Relaxed point defects in CoIr8 (I4/mmm)

Each is one defect in a periodic cell, named by the atoms that it adds and removes. Nearby atoms may have rearranged, and its site needn't be the most stable one. Unless it was free, the lattice is the bulk crystal's, which may come from another functional.

V in place of one Co atom (Co7Ir64V, net moment 2.2 μB), relaxed in r2SCAN:
72
Lattice="0 -8.0963 -7.6387 8.0963 0 -7.6387 16.1926 -16.1926 -15.2773" pbc="T T T"
Ir 22.943 -22.943 -28.649
Ir 21.581 -21.581 -26.719
Co 20.241 -20.241 -24.828
Ir 18.891 -18.891 -22.916
Ir 14.831 -20.243 -21.009
Ir 17.554 -20.243 -21.009
Ir 20.243 -17.554 -21.009
Ir 14.842 -17.543 -21
Ir 17.543 -17.543 -21
Ir 14.842 -14.842 -21
Ir 17.543 -14.842 -21
Ir 20.243 -14.831 -21.009
Ir 13.484 -18.901 -19.113
Ir 16.193 -18.878 -19.095
Ir 13.507 -16.193 -19.095
Co 16.193 -16.193 -19.099
Ir 18.878 -16.193 -19.095
Ir 13.484 -13.484 -19.113
Ir 16.193 -13.507 -19.095
Ir 18.901 -13.484 -19.113
Ir 12.146 -17.554 -17.184
Ir 14.846 -17.539 -17.183
Ir 12.146 -14.831 -17.184
Ir 14.846 -14.846 -17.183
Ir 17.539 -14.846 -17.183
Co 12.144 -12.144 -17.189
Ir 14.831 -12.146 -17.184
Ir 17.554 -12.146 -17.184
Ir 10.758 -16.193 -15.277
Ir 13.529 -16.193 -15.277
Ir 10.794 -13.495 -15.277
Ir 13.493 -13.493 -15.277
Ir 16.193 -13.529 -15.277
Ir 10.796 -10.796 -15.277
Ir 13.495 -10.794 -15.277
Ir 16.193 -10.758 -15.277
Ir 6.735 -12.142 -13.371
Ir 9.458 -12.142 -13.371
Co 12.144 -12.144 -13.366
Ir 12.142 -9.458 -13.371
Ir 6.75 -9.443 -13.372
Ir 9.443 -9.443 -13.372
Ir 9.443 -6.75 -13.372
Ir 12.142 -6.735 -13.371
Ir 8.096 -10.782 -11.459
Ir 5.411 -8.096 -11.459
Co 8.096 -8.096 -11.456
Ir 10.782 -8.096 -11.459
Ir 8.096 -5.411 -11.459
Ir 5.388 -10.804 -11.442
Ir 10.804 -10.804 -11.442
Ir 10.804 -5.388 -11.442
Ir 6.746 -9.447 -9.554
Ir 9.447 -9.447 -9.554
Ir 6.746 -6.746 -9.554
Ir 9.447 -6.746 -9.554
Ir 4.046 -9.458 -9.545
Ir 4.046 -6.735 -9.545
Ir 6.735 -4.046 -9.545
Ir 9.458 -4.046 -9.545
Ir 2.663 -8.096 -7.639
Ir 5.435 -8.096 -7.639
Co 8.096 -8.096 -7.639
Ir 2.7 -5.396 -7.639
Ir 5.398 -5.398 -7.639
Ir 8.096 -5.435 -7.639
Ir 5.396 -2.7 -7.639
Ir 8.096 -2.663 -7.639
Co 4.048 -4.048 -5.727
Ir 2.708 -2.708 -3.835
Ir 1.346 -1.346 -1.905
V 0 0 0

V in place of one Ir atom (Co8Ir63V, net moment 0.5 μB), relaxed in r2SCAN:
72
Lattice="0 -8.0963 -7.6387 8.0963 0 -7.6387 16.1926 -16.1926 -15.2773" pbc="T T T"
Ir 22.947 -22.933 -28.65
Ir 21.599 -21.589 -26.733
Co 20.252 -20.231 -24.832
Ir 16.225 -21.599 -22.915
Ir 16.203 -18.88 -22.915
Ir 18.904 -18.944 -22.915
Ir 17.578 -20.255 -21.029
Ir 14.836 -20.24 -21.008
Ir 20.243 -17.555 -21.01
Ir 14.847 -17.539 -21.006
Ir 17.548 -17.544 -21.01
Ir 14.842 -14.838 -21.01
Ir 17.546 -14.841 -20.993
Ir 20.242 -14.83 -20.995
Ir 13.495 -18.892 -19.097
Ir 16.191 -18.87 -19.09
Ir 13.517 -16.195 -19.09
Co 16.187 -16.199 -19.113
Ir 18.88 -16.192 -19.089
Ir 13.503 -13.493 -19.096
Ir 16.195 -13.507 -19.089
Ir 18.897 -13.489 -19.088
Ir 12.147 -17.555 -17.181
Ir 14.849 -17.537 -17.191
Ir 12.146 -14.83 -17.196
Ir 14.851 -14.837 -17.18
Ir 17.557 -14.83 -17.17
Ir 17.578 -12.159 -17.162
Co 12.145 -12.145 -17.194
Ir 14.836 -12.144 -17.183
Co 8.1 -16.19 -15.276
Ir 10.786 -16.178 -15.276
Ir 13.514 -16.191 -15.276
Ir 8.112 -13.505 -15.276
Ir 10.8 -13.491 -15.276
Ir 13.477 -13.489 -15.276
Ir 8.1 -10.776 -15.276
Ir 10.802 -10.814 -15.276
Ir 13.494 -10.796 -15.276
Ir 6.735 -12.144 -13.371
Ir 9.461 -12.144 -13.356
Co 12.145 -12.145 -13.358
Ir 12.147 -9.454 -13.369
Ir 6.753 -9.441 -13.361
Ir 9.453 -9.44 -13.372
Ir 9.461 -6.733 -13.382
Ir 12.131 -6.712 -13.39
Ir 5.398 -10.796 -11.455
Ir 8.095 -10.773 -11.462
Ir 10.797 -10.787 -11.456
Ir 5.421 -8.099 -11.462
Ir 10.783 -8.096 -11.463
Ir 8.099 -5.411 -11.463
Ir 10.801 -5.393 -11.464
Co 8.091 -8.103 -11.439
Ir 9.45 -6.745 -9.559
Ir 9.461 -4.048 -9.557
Ir 4.05 -9.454 -9.544
Ir 6.751 -9.443 -9.546
Ir 9.452 -9.448 -9.542
Ir 4.035 -6.712 -9.523
Ir 6.746 -6.742 -9.542
Ir 6.735 -4.047 -9.543
Co 0.008 -8.089 -7.637
Ir 2.691 -8.066 -7.637
Ir 5.41 -8.087 -7.637
V 2.676 -5.422 -7.637
Ir 5.347 -5.386 -7.637
Ir 5.396 -2.702 -7.637
Co 4.06 -4.038 -5.72
Ir 2.701 -2.691 -3.819
Ir 1.357 -1.343 -1.903
